Relaxed structures: Au2ZnGa2

In Au2ZnGa2, one Au atom in 12 was replaced by Cu, Ag or Cd. All runs used one cell of 30 atoms, in which the atoms and the lattice relaxed.

Au2ZnGa2 (P63/mmc), relaxed in r2SCAN:
{"group": "P6_3/mmc", "cell": {"a": 4.042, "c": 13.135}, "sites": [["Au", "4f", "1/3", "2/3", 0.6446], ["Ga", "4f", "1/3", "2/3", 0.06], ["Zn", "2b", 0, 0, 0.25]]}

Au2ZnGa2 (P63/mmc), relaxed in PBEsol:
{"group": "P6_3/mmc", "cell": {"a": 4.025, "c": 13.066}, "sites": [["Au", "4f", "1/3", "2/3", 0.1448], ["Ga", "4f", "1/3", "2/3", 0.5606], ["Zn", "2b", 0, 0, 0.25]]}

Au2ZnGa2 (P63/mmc), relaxed in r2SCAN+SOC:
{"group": "P6_3/mmc", "cell": {"a": 4.036, "c": 13.069}, "sites": [["Au", "4f", "1/3", "2/3", 0.6444], ["Ga", "4f", "1/3", "2/3", 0.0605], ["Zn", "2b", 0, 0, 0.25]]}

Au2ZnGa2 (P63/mmc), relaxed in HISS:
{"group": "P6_3/mmc", "cell": {"a": 4.04, "c": 13.198}, "sites": [["Au", "4f", "1/3", "2/3", 0.6448], ["Ga", "4f", "1/3", "2/3", 0.0588], ["Zn", "2b", 0, 0, 0.25]]}

Au2ZnGa2 (P63/mmc), relaxed in HSE06:
{"group": "P6_3/mmc", "cell": {"a": 4.068, "c": 13.2}, "sites": [["Au", "4f", "1/3", "2/3", 0.1447], ["Ga", "4f", "1/3", "2/3", 0.5602], ["Zn", "2b", 0, 0, 0.25]]}

Cu substituting for Au in Au2ZnGa2 (P63/mmc), 1 in 12, relaxed in r2SCAN:
{"group": "P31m", "cell": {"a": 6.978, "c": 13.05}, "sites": [["Au", "1a", 0, 0, 0.6537], ["Au", "2b", "1/3", "2/3", 0.6459], ["Au", "2b", "1/3", "2/3", 0.8571], ["Au", "3c", 0, 0.3275, 0.1423], ["Au", "3c", 0, 0.3298, 0.3554], ["Cu", "1a", 0, 0, 0.8528], ["Ga", "1a", 0, 0, 0.0481], ["Ga", "1a", 0, 0, 0.4451], ["Ga", "2b", "1/3", "2/3", 0.0587], ["Ga", "2b", "1/3", "2/3", 0.44], ["Ga", "3c", 0, 0.3196, 0.9341], ["Ga", "3c", 0, 0.3311, 0.5626], ["Zn", "3c", 0, 0.6619, 0.2484], ["Zn", "3c", 0, 0.6721, 0.7562]]}

Cu substituting for Au in Au2ZnGa2 (P63/mmc), 1 in 12, relaxed in PBEsol:
{"group": "P31m", "cell": {"a": 6.95, "c": 12.981}, "sites": [["Au", "1a", 0, 0, 0.6533], ["Au", "2b", "1/3", "2/3", 0.6463], ["Au", "2b", "1/3", "2/3", 0.8571], ["Au", "3c", 0, 0.3272, 0.1426], ["Au", "3c", 0, 0.3297, 0.3552], ["Cu", "1a", 0, 0, 0.8523], ["Ga", "1a", 0, 0, 0.0489], ["Ga", "1a", 0, 0, 0.4443], ["Ga", "2b", "1/3", "2/3", 0.0594], ["Ga", "2b", "1/3", "2/3", 0.4394], ["Ga", "3c", 0, 0.3194, 0.9335], ["Ga", "3c", 0, 0.3314, 0.5631], ["Zn", "3c", 0, 0.6617, 0.2485], ["Zn", "3c", 0, 0.6718, 0.756]]}

Cu substituting for Au in Au2ZnGa2 (P63/mmc), 1 in 12, relaxed in r2SCAN+SOC:
{"group": "P31m", "cell": {"a": 6.971, "c": 12.98}, "sites": [["Au", "1a", 0, 0, 0.347], ["Au", "2b", "1/3", "2/3", 0.1428], ["Au", "2b", "1/3", "2/3", 0.3545], ["Au", "3c", 0, 0.6699, 0.6443], ["Au", "3c", 0, 0.6722, 0.8577], ["Cu", "1a", 0, 0, 0.1472], ["Ga", "1a", 0, 0, 0.5558], ["Ga", "1a", 0, 0, 0.951], ["Ga", "2b", "1/3", "2/3", 0.5605], ["Ga", "2b", "1/3", "2/3", 0.9407], ["Ga", "3c", 0, 0.669, 0.4371], ["Ga", "3c", 0, 0.6799, 0.066], ["Zn", "3c", 0, 0.3282, 0.2442], ["Zn", "3c", 0, 0.3378, 0.7514]]}

Cu substituting for Au in Au2ZnGa2 (P63/mmc), 1 in 12, relaxed in HISS:
{"group": "P31m", "cell": {"a": 6.975, "c": 13.136}, "sites": [["Au", "1a", 0, 0, 0.3473], ["Au", "2b", "1/3", "2/3", 0.1435], ["Au", "2b", "1/3", "2/3", 0.3541], ["Au", "3c", 0, 0.6714, 0.6448], ["Au", "3c", 0, 0.6736, 0.8569], ["Cu", "1a", 0, 0, 0.1476], ["Ga", "1a", 0, 0, 0.5536], ["Ga", "1a", 0, 0, 0.9532], ["Ga", "2b", "1/3", "2/3", 0.5592], ["Ga", "2b", "1/3", "2/3", 0.942], ["Ga", "3c", 0, 0.6686, 0.439], ["Ga", "3c", 0, 0.6772, 0.0633], ["Zn", "3c", 0, 0.3288, 0.245], ["Zn", "3c", 0, 0.3397, 0.7513]]}

Cu substituting for Au in Au2ZnGa2 (P63/mmc), 1 in 12, relaxed in HSE06:
{"group": "P31m", "cell": {"a": 7.022, "c": 13.137}, "sites": [["Au", "1a", 0, 0, 0.3469], ["Au", "2b", "1/3", "2/3", 0.1433], ["Au", "2b", "1/3", "2/3", 0.3542], ["Au", "3c", 0, 0.6707, 0.6447], ["Au", "3c", 0, 0.6729, 0.8571], ["Cu", "1a", 0, 0, 0.1475], ["Ga", "1a", 0, 0, 0.5551], ["Ga", "1a", 0, 0, 0.9514], ["Ga", "2b", "1/3", "2/3", 0.5603], ["Ga", "2b", "1/3", "2/3", 0.941], ["Ga", "3c", 0, 0.6688, 0.4375], ["Ga", "3c", 0, 0.6781, 0.0649], ["Zn", "3c", 0, 0.3293, 0.2449], ["Zn", "3c", 0, 0.3388, 0.7514]]}

Ag substituting for Au in Au2ZnGa2 (P63/mmc), 1 in 12, relaxed in r2SCAN:
{"group": "P31m", "cell": {"a": 6.995, "c": 13.176}, "sites": [["Ag", "1a", 0, 0, 0.8534], ["Au", "1a", 0, 0, 0.6459], ["Au", "2b", "1/3", "2/3", 0.6438], ["Au", "2b", "1/3", "2/3", 0.8552], ["Au", "3c", 0, 0.3328, 0.1455], ["Au", "3c", 0, 0.3332, 0.3556], ["Ga", "1a", 0, 0, 0.0581], ["Ga", "1a", 0, 0, 0.4403], ["Ga", "2b", "1/3", "2/3", 0.061], ["Ga", "2b", "1/3", "2/3", 0.4398], ["Ga", "3c", 0, 0.3322, 0.5596], ["Ga", "3c", 0, 0.3349, 0.9417], ["Zn", "3c", 0, 0.6636, 0.7481], ["Zn", "3c", 0, 0.6667, 0.2504]]}

Ag substituting for Au in Au2ZnGa2 (P63/mmc), 1 in 12, relaxed in PBEsol:
{"group": "P31m", "cell": {"a": 6.967, "c": 13.095}, "sites": [["Ag", "1a", 0, 0, 0.1467], ["Au", "1a", 0, 0, 0.3542], ["Au", "2b", "1/3", "2/3", 0.1448], ["Au", "2b", "1/3", "2/3", 0.3557], ["Au", "3c", 0, 0.6668, 0.6447], ["Au", "3c", 0, 0.6673, 0.8545], ["Ga", "1a", 0, 0, 0.5605], ["Ga", "1a", 0, 0, 0.9412], ["Ga", "2b", "1/3", "2/3", 0.5606], ["Ga", "2b", "1/3", "2/3", 0.9386], ["Ga", "3c", 0, 0.666, 0.0594], ["Ga", "3c", 0, 0.6676, 0.4397], ["Zn", "3c", 0, 0.3334, 0.7497], ["Zn", "3c", 0, 0.3355, 0.2513]]}

Ag substituting for Au in Au2ZnGa2 (P63/mmc), 1 in 12, relaxed in r2SCAN+SOC:
{"group": "P31m", "cell": {"a": 6.984, "c": 13.113}, "sites": [["Ag", "1a", 0, 0, 0.1466], ["Au", "1a", 0, 0, 0.3548], ["Au", "2b", "1/3", "2/3", 0.1446], ["Au", "2b", "1/3", "2/3", 0.3563], ["Au", "3c", 0, 0.6666, 0.6443], ["Au", "3c", 0, 0.6668, 0.8545], ["Ga", "1a", 0, 0, 0.5605], ["Ga", "1a", 0, 0, 0.9409], ["Ga", "2b", "1/3", "2/3", 0.5604], ["Ga", "2b", "1/3", "2/3", 0.9386], ["Ga", "3c", 0, 0.6646, 0.0584], ["Ga", "3c", 0, 0.6678, 0.4402], ["Zn", "3c", 0, 0.3329, 0.7495], ["Zn", "3c", 0, 0.3367, 0.2521]]}

Ag substituting for Au in Au2ZnGa2 (P63/mmc), 1 in 12, relaxed in HISS:
{"group": "P31m", "cell": {"a": 6.993, "c": 13.248}, "sites": [["Ag", "1a", 0, 0, 0.147], ["Au", "1a", 0, 0, 0.3548], ["Au", "2b", "1/3", "2/3", 0.1451], ["Au", "2b", "1/3", "2/3", 0.356], ["Au", "3c", 0, 0.6665, 0.854], ["Au", "3c", 0, 0.6666, 0.6447], ["Ga", "1a", 0, 0, 0.5592], ["Ga", "1a", 0, 0, 0.9421], ["Ga", "2b", "1/3", "2/3", 0.5589], ["Ga", "2b", "1/3", "2/3", 0.9399], ["Ga", "3c", 0, 0.6636, 0.0564], ["Ga", "3c", 0, 0.6677, 0.442], ["Zn", "3c", 0, 0.3328, 0.7493], ["Zn", "3c", 0, 0.337, 0.2526]]}

Ag substituting for Au in Au2ZnGa2 (P63/mmc), 1 in 12, relaxed in HSE06:
{"group": "P31m", "cell": {"a": 7.04, "c": 13.248}, "sites": [["Ag", "1a", 0, 0, 0.1466], ["Au", "1a", 0, 0, 0.3545], ["Au", "2b", "1/3", "2/3", 0.1451], ["Au", "2b", "1/3", "2/3", 0.3562], ["Au", "3c", 0, 0.6666, 0.6445], ["Au", "3c", 0, 0.6668, 0.8542], ["Ga", "1a", 0, 0, 0.5603], ["Ga", "1a", 0, 0, 0.9409], ["Ga", "2b", "1/3", "2/3", 0.5603], ["Ga", "2b", "1/3", "2/3", 0.9387], ["Ga", "3c", 0, 0.6641, 0.058], ["Ga", "3c", 0, 0.6678, 0.4406], ["Zn", "3c", 0, 0.333, 0.7494], ["Zn", "3c", 0, 0.3368, 0.2524]]}

Cd substituting for Au in Au2ZnGa2 (P63/mmc), 1 in 12, relaxed in r2SCAN:
{"group": "P31m", "cell": {"a": 7.013, "c": 13.224}, "sites": [["Au", "1a", 0, 0, 0.6462], ["Au", "2b", "1/3", "2/3", 0.6415], ["Au", "2b", "1/3", "2/3", 0.8543], ["Au", "3c", 0, 0.3325, 0.3558], ["Au", "3c", 0, 0.3346, 0.1471], ["Cd", "1a", 0, 0, 0.8508], ["Ga", "1a", 0, 0, 0.0621], ["Ga", "1a", 0, 0, 0.4408], ["Ga", "2b", "1/3", "2/3", 0.0623], ["Ga", "2b", "1/3", "2/3", 0.4389], ["Ga", "3c", 0, 0.3308, 0.5583], ["Ga", "3c", 0, 0.3449, 0.9461], ["Zn", "3c", 0, 0.6512, 0.7434], ["Zn", "3c", 0, 0.6673, 0.2513]]}

Cd substituting for Au in Au2ZnGa2 (P63/mmc), 1 in 12, relaxed in PBEsol:
{"group": "P31m", "cell": {"a": 6.986, "c": 13.136}, "sites": [["Au", "1a", 0, 0, 0.3539], ["Au", "2b", "1/3", "2/3", 0.146], ["Au", "2b", "1/3", "2/3", 0.3581], ["Au", "3c", 0, 0.6653, 0.853], ["Au", "3c", 0, 0.6673, 0.6444], ["Cd", "1a", 0, 0, 0.1487], ["Ga", "1a", 0, 0, 0.5602], ["Ga", "1a", 0, 0, 0.9368], ["Ga", "2b", "1/3", "2/3", 0.5616], ["Ga", "2b", "1/3", "2/3", 0.9372], ["Ga", "3c", 0, 0.6555, 0.0551], ["Ga", "3c", 0, 0.669, 0.4409], ["Zn", "3c", 0, 0.3326, 0.7488], ["Zn", "3c", 0, 0.3468, 0.256]]}

Cd substituting for Au in Au2ZnGa2 (P63/mmc), 1 in 12, relaxed in r2SCAN+SOC:
{"group": "P31m", "cell": {"a": 7.007, "c": 13.148}, "sites": [["Au", "1a", 0, 0, 0.3545], ["Au", "2b", "1/3", "2/3", 0.1456], ["Au", "2b", "1/3", "2/3", 0.3588], ["Au", "3c", 0, 0.6648, 0.8531], ["Au", "3c", 0, 0.6673, 0.6439], ["Cd", "1a", 0, 0, 0.1489], ["Ga", "1a", 0, 0, 0.5603], ["Ga", "1a", 0, 0, 0.9361], ["Ga", "2b", "1/3", "2/3", 0.5617], ["Ga", "2b", "1/3", "2/3", 0.9369], ["Ga", "3c", 0, 0.6545, 0.0545], ["Ga", "3c", 0, 0.6691, 0.4412], ["Zn", "3c", 0, 0.3322, 0.7487], ["Zn", "3c", 0, 0.3486, 0.2568]]}

Cd substituting for Au in Au2ZnGa2 (P63/mmc), 1 in 12, relaxed in HISS:
{"group": "P31m", "cell": {"a": 7.01, "c": 13.298}, "sites": [["Au", "1a", 0, 0, 0.6462], ["Au", "2b", "1/3", "2/3", 0.6415], ["Au", "2b", "1/3", "2/3", 0.854], ["Au", "3c", 0, 0.3322, 0.3555], ["Au", "3c", 0, 0.3351, 0.1475], ["Cd", "1a", 0, 0, 0.8504], ["Ga", "1a", 0, 0, 0.0615], ["Ga", "1a", 0, 0, 0.4419], ["Ga", "2b", "1/3", "2/3", 0.0616], ["Ga", "2b", "1/3", "2/3", 0.4399], ["Ga", "3c", 0, 0.3309, 0.5568], ["Ga", "3c", 0, 0.346, 0.9478], ["Zn", "3c", 0, 0.6499, 0.743], ["Zn", "3c", 0, 0.6674, 0.2514]]}

Cd substituting for Au in Au2ZnGa2 (P63/mmc), 1 in 12, relaxed in HSE06:
{"group": "P31m", "cell": {"a": 7.056, "c": 13.307}, "sites": [["Au", "1a", 0, 0, 0.3541], ["Au", "2b", "1/3", "2/3", 0.1459], ["Au", "2b", "1/3", "2/3", 0.3586], ["Au", "3c", 0, 0.6651, 0.8526], ["Au", "3c", 0, 0.6675, 0.6444], ["Cd", "1a", 0, 0, 0.1496], ["Ga", "1a", 0, 0, 0.5596], ["Ga", "1a", 0, 0, 0.9373], ["Ga", "2b", "1/3", "2/3", 0.5612], ["Ga", "2b", "1/3", "2/3", 0.937], ["Ga", "3c", 0, 0.6537, 0.0534], ["Ga", "3c", 0, 0.6692, 0.442], ["Zn", "3c", 0, 0.3325, 0.7485], ["Zn", "3c", 0, 0.3501, 0.257]]}
